Relaxed surfaces of TeAs2Mg4 (Fd-3m)

Miller indices refer to the conventional cell with roughly a = 11.2 Å. A slab's termination, or an adsorbate's site, needn't be the most stable one. Unless it was free, the lattice is the bulk crystal's, which may come from another functional.

A (100) slab (16 As, 32 Mg and 8 Te atoms), relaxed in r2SCAN with the first 26 atoms held:
56
Lattice="8.046 0 0 0 16.092 0 0 0 25.6987" pbc="T T F"
Mg 1.687 2.011 11.198
Mg 6.358 2.011 11.198
Mg 1.687 10.057 11.198
Mg 6.358 10.057 11.198
As 0 0 11.427
As 0 4.023 11.427
As 0 8.046 11.427
As 0 12.069 11.427
Mg 1.687 6.034 11.656
Mg 6.358 6.034 11.656
Mg 1.687 14.08 11.656
Mg 6.358 14.08 11.656
Te 4.023 2.011 12.849
Te 4.023 10.057 12.849
Mg 0 4.347 14.043
Mg 0 7.722 14.043
Mg 0 12.393 14.043
Mg 0 15.768 14.043
As 2.011 6.034 14.272
As 6.034 6.034 14.272
As 2.011 14.08 14.272
As 6.034 14.08 14.272
Mg 4.023 4.347 14.501
Mg 4.023 7.722 14.501
Mg 4.023 12.393 14.501
Mg 4.023 15.768 14.501
Te 0 14.08 7.211
As 2.051 1.976 8.525
As 5.995 1.976 8.525
As 2.051 10.093 8.525
As 5.995 10.093 8.525
Mg 4.023 0.357 8.568
Mg 4.023 11.712 8.568
Mg 0 0.148 8.774
Mg 0 11.921 8.774
Mg 0 3.339 8.921
Mg 4.023 3.485 8.881
Mg 4.023 8.584 8.881
Mg 0 8.73 8.921
Te 4.023 14.08 10.022
Te 4.023 6.034 10.064
Te 0 2.094 15.686
Te 0 9.975 15.686
Mg 2.563 6.034 16.779
Mg 5.483 6.034 16.779
Mg 2.242 14.08 16.938
Mg 5.804 14.08 16.938
Mg 2.46 1.896 16.995
Mg 5.586 1.896 16.995
Mg 2.46 10.173 16.995
Mg 5.586 10.173 16.995
As 4.023 12.086 17.143
As 4.023 16.075 17.143
As 4.023 3.975 17.201
As 4.023 8.094 17.201
Te 0 14.08 18.401

A (100) slab (8 As, 16 Mg and 4 Te atoms), relaxed in r2SCAN with the first 14 atoms held:
28
Lattice="8.046 0 0 0 8.046 0 0 0 24.5055" pbc="T T F"
Te 2.011 4.023 10.005
Mg 6.034 1.687 11.198
Mg 6.034 6.358 11.198
As 0 0 11.427
As 4.023 0 11.427
Mg 2.011 1.687 11.656
Mg 2.011 6.358 11.656
Te 6.034 4.023 12.849
Mg 0.324 0 14.043
Mg 3.699 0 14.043
As 2.011 2.011 14.272
As 2.011 6.034 14.272
Mg 0.324 4.023 14.501
Mg 3.699 4.023 14.501
Te 2.011 0 7.335
As 6.034 2.032 8.6
Mg 4.474 4.023 8.641
Mg 7.595 4.023 8.641
As 6.034 6.014 8.6
Mg 4.333 0 8.7
Mg 7.736 0 8.7
Te 6.034 0 15.766
Mg 2.011 2.5 16.762
Mg 2.011 5.546 16.762
Mg 6.034 2.498 16.921
Mg 6.034 5.548 16.921
As 4.032 4.023 17.298
As 8.037 4.023 17.298

A (211) slab (20 As, 40 Mg and 10 Te atoms), relaxed in r2SCAN with the first 26 atoms held:
70
Lattice="8.046 0 0 0 19.7086 0 0 0 25.9334" pbc="T T F"
Mg 4.347 11.364 10.831
Mg 7.722 11.364 10.831
Mg 2.011 17.934 11.431
Te 6.034 0.821 11.805
As 2.011 3.285 11.805
Te 6.034 5.748 11.805
Mg 6.034 8.609 11.805
As 6.034 13.139 11.805
Mg 6.034 17.669 11.805
Mg 2.011 8.344 12.179
Mg 4.347 14.914 12.78
Mg 7.722 14.914 12.78
As 0 9.854 12.967
As 4.023 9.854 12.967
Mg 0.324 4.795 13.154
Mg 3.699 4.795 13.154
Mg 6.034 11.364 13.754
Mg 2.011 2.039 14.128
As 2.011 6.57 14.128
Mg 2.011 11.1 14.128
Te 2.011 13.96 14.128
As 6.034 16.424 14.128
Te 2.011 18.887 14.128
Mg 6.034 1.775 14.502
Mg 0.324 8.344 15.102
Mg 3.699 8.344 15.102
As 6.033 6.897 6.771
Te 6.033 18.904 7.072
Mg 6.034 1.921 7.698
Mg 2.01 2.002 7.704
As 4.047 3.342 8.251
As 8.019 3.342 8.253
Mg 4.532 8.181 8.306
Mg 7.536 8.181 8.304
Mg 6.032 5.105 8.49
Mg 4.039 18.363 8.828
Mg 8.03 18.36 8.825
Mg 2.011 4.651 9.386
As 2.01 0.031 9.473
Te 2.01 7.451 9.516
As 6.035 9.935 9.492
Te 2.011 12.26 9.494
Mg 6.035 14.9 10.044
Mg 2.012 14.809 10.183
Mg 0.254 1.982 10.431
Mg 3.767 1.98 10.429
As 0.004 16.427 10.528
As 4.02 16.427 10.528
As 8.025 3.174 15.16
As 4.038 3.317 15.426
Mg 4.308 17.797 15.536
Mg 7.783 17.807 15.539
Mg 1.961 4.843 16.056
Mg 6.014 4.939 16.198
Te 5.994 7.627 16.423
Te 6.034 12.355 16.401
Mg 6.068 15.127 16.46
As 2.004 9.861 16.555
As 6.09 19.683 16.562
Mg 4.054 1.432 17.163
Mg 0.596 11.834 17.239
Mg 3.421 11.833 17.233
Mg 2.009 14.603 17.184
Mg 0 1.509 17.424
As 8.022 4.054 17.541
As 4.021 16.247 17.661
As 0.04 16.295 17.691
Mg 2.057 17.718 18.202
Mg 6.029 17.676 18.236
Te 2.145 0.619 18.92

A (110) slab (24 As, 48 Mg and 12 Te atoms), relaxed in r2SCAN with the first 32 atoms held:
84
Lattice="11.3787 0 0 0 16.092 0 0 0 26.389" pbc="T T F"
As 2.845 2.011 11.183
As 8.534 6.034 11.183
As 2.845 10.057 11.183
As 8.534 14.08 11.183
Mg 5.46 2.011 11.507
Mg 5.918 6.034 11.507
Mg 5.46 10.057 11.507
Mg 5.918 14.08 11.507
As 5.689 0 13.194
Mg 3.074 0.324 13.194
Te 9.956 2.011 13.194
Mg 3.074 3.699 13.194
As 5.689 4.023 13.194
Mg 8.305 4.347 13.194
Te 1.422 6.034 13.194
Mg 8.305 7.722 13.194
As 5.689 8.046 13.194
Mg 3.074 8.37 13.194
Te 9.956 10.057 13.194
Mg 3.074 11.745 13.194
As 5.689 12.069 13.194
Mg 8.305 12.393 13.194
Te 1.422 14.08 13.194
Mg 8.305 15.768 13.194
Mg 5.46 2.011 14.882
Mg 5.918 6.034 14.882
Mg 5.46 10.057 14.882
Mg 5.918 14.08 14.882
As 2.845 2.011 15.206
As 8.534 6.034 15.206
As 2.845 10.057 15.206
As 8.534 14.08 15.206
As 2.871 9.813 6.95
As 8.499 14.323 6.954
Mg 0.431 10.083 7.635
Mg 10.94 14.051 7.632
Mg 9.383 0.437 8.101
Mg 1.988 7.606 8.094
Mg 4.34 9.066 8.874
Mg 7.019 15.075 8.86
As 11.375 4.015 9.039
As 11.057 8.074 9.023
Mg 2.627 11.587 9.007
Mg 8.74 12.54 9.003
As 0.321 16.066 9.008
Te 7.126 1.933 9.142
Te 4.241 6.108 9.137
Te 6.969 10.109 9.139
Te 4.404 14.028 9.149
As 11.374 12.071 9.184
Mg 8.637 7.982 9.542
Mg 2.732 0.053 9.554
Mg 8.979 3.936 9.735
Mg 2.388 4.117 9.737
Mg 0.202 1.997 10.664
Mg 11.167 6.037 10.663
Mg 0.249 9.942 10.804
Mg 11.13 14.207 10.799
Mg 11.13 5.908 15.59
Mg 0.249 10.173 15.585
Mg 0.202 2.026 15.725
Mg 11.167 14.078 15.726
Mg 8.979 0.087 16.654
Mg 2.388 15.998 16.652
Mg 2.732 3.97 16.835
Mg 8.637 12.132 16.847
Te 7.126 2.09 17.247
Te 4.404 6.087 17.24
As 11.374 8.044 17.205
Te 6.969 10.006 17.25
As 11.375 0.008 17.35
Te 4.241 14.007 17.252
As 0.321 4.049 17.381
Mg 8.74 7.575 17.386
Mg 2.627 8.527 17.382
As 11.057 12.041 17.366
Mg 7.019 5.04 17.529
Mg 4.34 11.049 17.515
Mg 9.383 3.586 18.288
Mg 1.988 12.509 18.295
Mg 10.94 6.064 18.757
Mg 0.431 10.032 18.754
As 8.499 5.792 19.435
As 2.871 10.302 19.438
